Relaxed crystal structures

NaScSi2O6 (C2/c), relaxed in PBE:
{"group": "C2/c", "cell": {"a": 9.991, "b": 9.142, "c": 5.418, "beta": 107.57}, "sites": [["Na", "4e", 0, 0.1991, 0.25], ["Sc", "4e", 0, 0.6058, 0.25], ["Si", "8f", 0.2098, 0.0868, 0.7562], ["O", "8f", 0.118, 0.4211, 0.1448], ["O", "8f", 0.1396, 0.2469, 0.6962], ["O", "8f", 0.1508, 0.0045, 0.9771]]}

Sc2Si2O7 (C2/m), relaxed in PBE:
{"group": "C2/m", "cell": {"a": 6.552, "b": 8.578, "c": 4.733, "beta": 102.93}, "sites": [["Sc", "4g", 0, 0.3103, 0], ["Si", "4i", 0.2238, 0, 0.4066], ["O", "2c", 0, 0, 0.5], ["O", "4i", 0.3947, 0, 0.72], ["O", "8j", 0.2348, 0.1576, 0.2114]]}

SiO2 (P41212), relaxed in PBE:
{"group": "P4_12_12", "cell": {"a": 5.085, "c": 7.103}, "sites": [["Si", "4a", 0.2937, 0.2937, 0], ["O", "8b", 0.2412, 0.0932, 0.1741]]}

Si2ON2 (Cmc21), relaxed in PBE:
{"group": "Cmc2_1", "cell": {"a": 8.963, "b": 5.549, "c": 4.897}, "sites": [["Si", "8b", 0.177, 0.1504, 0.2815], ["N", "8b", 0.2193, 0.1235, 0.6257], ["O", "4a", 0, 0.2098, 0.2313]]}

SiB2O5 (C2), relaxed in PBE:
{"group": "C2", "cell": {"a": 12.208, "b": 7.809, "c": 9.563, "beta": 125.46}, "sites": [["Si", "4c", 0.1128, 0.0405, 0.4704], ["B", "4c", 0.0594, 0.0415, 0.1584], ["B", "4c", 0.209, 0.2657, 0.3582], ["O", "4c", 0.0427, 0.9661, 0.2751], ["O", "4c", 0.1991, 0.2115, 0.488], ["O", "4c", 0.1396, 0.1855, 0.2001], ["O", "4c", 0.2895, 0.4009, 0.3825], ["O", "2a", 0, -0.0307, 0], ["O", "2b", 0, 0.097, 0.5]]}
